Relaxed surfaces of Ti9C8Si2 (P63/mmc)

Miller indices refer to the conventional cell with roughly a = 3.1 Å, c = 52.0 Å. A slab's termination, or an adsorbate's site, needn't be the most stable one. Unless it was free, the lattice is the bulk crystal's, which may come from another functional.

A (0001) slab with Si2 beyond the crystal's formula (32 C, 10 Si and 36 Ti atoms), relaxed in r2SCAN:
78
Lattice="3.0616 0 0 0 5.3029 0 0 0 69.0609" pbc="T T F"
Si 0 3.652 7.717
Si 1.531 2.997 9.557
Si 0 5.083 9.66
Ti 0 1.804 11.563
Ti 1.531 4.466 11.712
C 1.531 0.95 12.708
C 0 3.559 12.763
Ti 0 0.05 14.089
Ti 1.531 2.687 14.067
C 0 1.807 15.271
C 1.531 4.467 15.272
Ti 1.531 0.928 16.543
Ti 0 3.578 16.54
C 0 0.044 17.777
C 1.531 2.696 17.775
Ti 0 1.811 19.026
Ti 1.531 4.462 19.025
C 1.531 0.928 20.271
C 0 3.579 20.272
Ti 0 0.043 21.519
Ti 1.531 2.695 21.519
C 0 1.811 22.765
C 1.531 4.463 22.765
Ti 1.531 0.927 24.013
Ti 0 3.578 24.013
C 0 0.043 25.26
C 1.531 2.695 25.26
Ti 0 1.81 26.496
Ti 1.531 4.462 26.496
C 1.531 0.927 27.765
C 0 3.578 27.765
Ti 0 0.043 28.959
Ti 1.531 2.694 28.959
C 0 1.81 30.298
C 1.531 4.462 30.299
Ti 1.531 0.927 31.401
Ti 0 3.578 31.402
Si 0 0.043 33.365
Si 1.531 2.693 33.365
Si 0 0.043 35.696
Si 1.531 2.693 35.696
Ti 1.531 0.927 37.66
Ti 0 3.578 37.659
C 0 1.81 38.763
C 1.531 4.462 38.762
Ti 0 0.043 40.102
Ti 1.531 2.694 40.102
C 1.531 0.927 41.296
C 0 3.578 41.296
Ti 0 1.81 42.565
Ti 1.531 4.462 42.565
C 0 0.043 43.801
C 1.531 2.695 43.801
Ti 1.531 0.927 45.048
Ti 0 3.578 45.048
C 0 1.811 46.296
C 1.531 4.463 46.296
Ti 0 0.043 47.542
Ti 1.531 2.695 47.542
C 1.531 0.928 48.79
C 0 3.579 48.789
Ti 0 1.811 50.035
Ti 1.531 4.462 50.036
C 0 0.044 51.283
C 1.531 2.696 51.286
Ti 1.531 0.928 52.518
Ti 0 3.578 52.521
C 0 1.807 53.79
C 1.531 4.467 53.789
Ti 0 0.05 54.972
Ti 1.531 2.687 54.994
C 0 3.559 56.298
C 1.531 0.95 56.353
Ti 1.531 4.466 57.349
Ti 0 1.804 57.498
Si 0 5.083 59.401
Si 1.531 2.997 59.504
Si 0 3.652 61.344

A (0001) slab (32 C, 8 Si and 36 Ti atoms), relaxed in r2SCAN:
76
Lattice="3.0616 0 0 0 5.3029 0 0 0 64.4007" pbc="T T F"
Si 0 5.049 7.209
Si 1.531 3.177 7.251
Ti 1.531 0.847 9.215
Ti 0 3.536 9.401
C 0 1.741 10.369
C 1.531 4.427 10.451
Ti 0 0.001 11.745
Ti 1.531 2.626 11.761
C 1.531 0.877 12.948
C 0 3.521 12.948
Ti 0 1.758 14.22
Ti 1.531 4.408 14.214
C 0 5.293 15.45
C 1.531 2.642 15.452
Ti 1.531 0.875 16.701
Ti 0 3.527 16.7
C 0 1.759 17.946
C 1.531 4.411 17.946
Ti 1.531 2.645 19.194
Ti 0 5.296 19.194
C 1.531 0.877 20.438
C 0 3.529 20.438
Ti 0 1.762 21.687
Ti 1.531 4.414 21.687
C 1.531 2.646 22.933
C 0 5.298 22.933
Ti 1.531 0.88 24.169
Ti 0 3.531 24.169
C 0 1.763 25.438
C 1.531 4.415 25.438
Ti 1.531 2.647 26.632
Ti 0 5.299 26.632
C 1.531 0.88 27.971
C 0 3.531 27.971
Ti 0 1.764 29.073
Ti 1.531 4.415 29.073
Si 1.531 2.648 31.036
Si 0 5.299 31.036
Si 1.531 2.648 33.365
Si 0 5.299 33.365
Ti 0 1.764 35.327
Ti 1.531 4.415 35.327
C 1.531 0.88 36.43
C 0 3.531 36.43
Ti 1.531 2.647 37.769
Ti 0 5.299 37.769
C 0 1.763 38.963
C 1.531 4.415 38.963
Ti 1.531 0.88 40.232
Ti 0 3.531 40.232
C 1.531 2.646 41.467
C 0 5.298 41.467
Ti 0 1.762 42.714
Ti 1.531 4.414 42.714
C 1.531 0.877 43.962
C 0 3.529 43.962
Ti 1.531 2.645 45.207
Ti 0 5.296 45.207
C 0 1.759 46.455
C 1.531 4.411 46.455
Ti 1.531 0.875 47.7
Ti 0 3.527 47.7
C 1.531 2.642 48.948
C 0 5.293 48.951
Ti 0 1.758 50.181
Ti 1.531 4.408 50.186
C 1.531 0.877 51.453
C 0 3.521 51.453
Ti 1.531 2.626 52.64
Ti 0 0.001 52.655
C 1.531 4.427 53.95
C 0 1.741 54.032
Ti 0 3.536 55
Ti 1.531 0.847 55.185
Si 1.531 3.177 57.15
Si 0 5.049 57.192

A (0001) slab with Si4 beyond the crystal's formula (32 C, 12 Si and 36 Ti atoms), relaxed in r2SCAN:
80
Lattice="3.0616 0 0 0 5.3029 0 0 0 69.0609" pbc="T T F"
Si 1.493 2.699 7.31
Si 1.493 0.102 7.689
Si 3.023 0.207 9.612
Si 1.493 2.437 9.638
Ti 1.493 4.414 11.615
Ti 3.023 1.774 11.67
C 3.023 3.542 12.735
C 1.493 0.869 12.753
Ti 1.493 2.652 14.085
Ti 3.023 5.298 14.076
C 3.023 1.767 15.277
C 1.493 4.415 15.277
Ti 1.493 0.88 16.543
Ti 3.023 3.532 16.545
C 1.493 2.648 17.781
C 3.023 5.3 17.78
Ti 3.023 1.764 19.028
Ti 1.493 4.415 19.029
C 1.493 0.88 20.276
C 3.023 3.532 20.275
Ti 1.493 2.647 21.522
Ti 3.023 5.299 21.522
C 3.023 1.764 22.768
C 1.493 4.415 22.768
Ti 1.493 0.879 24.016
Ti 3.023 3.531 24.016
C 1.493 2.647 25.263
C 3.023 5.298 25.263
Ti 3.023 1.762 26.499
Ti 1.493 4.414 26.499
C 1.493 0.879 27.768
C 3.023 3.53 27.768
Ti 1.493 2.646 28.961
Ti 3.023 5.298 28.961
C 3.023 1.762 30.3
C 1.493 4.414 30.3
Ti 1.493 0.878 31.403
Ti 3.023 3.53 31.403
Si 1.493 2.646 33.366
Si 3.023 5.297 33.366
Si 1.493 2.646 35.695
Si 3.023 5.297 35.695
Ti 1.493 0.878 37.658
Ti 3.023 3.53 37.658
C 3.023 1.762 38.761
C 1.493 4.414 38.761
Ti 1.493 2.646 40.1
Ti 3.023 5.298 40.099
C 1.493 0.879 41.293
C 3.023 3.53 41.293
Ti 3.023 1.762 42.562
Ti 1.493 4.414 42.562
C 1.493 2.647 43.798
C 3.023 5.298 43.798
Ti 1.493 0.879 45.045
Ti 3.023 3.531 45.045
C 3.023 1.764 46.293
C 1.493 4.415 46.293
Ti 1.493 2.647 47.539
Ti 3.023 5.299 47.539
C 1.493 0.88 48.785
C 3.023 3.532 48.785
Ti 3.023 1.764 50.033
Ti 1.493 4.415 50.032
C 1.493 2.648 51.28
C 3.023 5.3 51.281
Ti 1.493 0.88 52.517
Ti 3.023 3.532 52.516
C 3.023 1.767 53.784
C 1.493 4.415 53.783
Ti 1.493 2.652 54.976
Ti 3.023 5.298 54.985
C 1.493 0.869 56.308
C 3.023 3.542 56.326
Ti 3.023 1.774 57.391
Ti 1.493 4.414 57.446
Si 3.023 0.207 59.449
Si 1.493 2.437 59.423
Si 1.493 0.102 61.372
Si 1.493 2.699 61.751
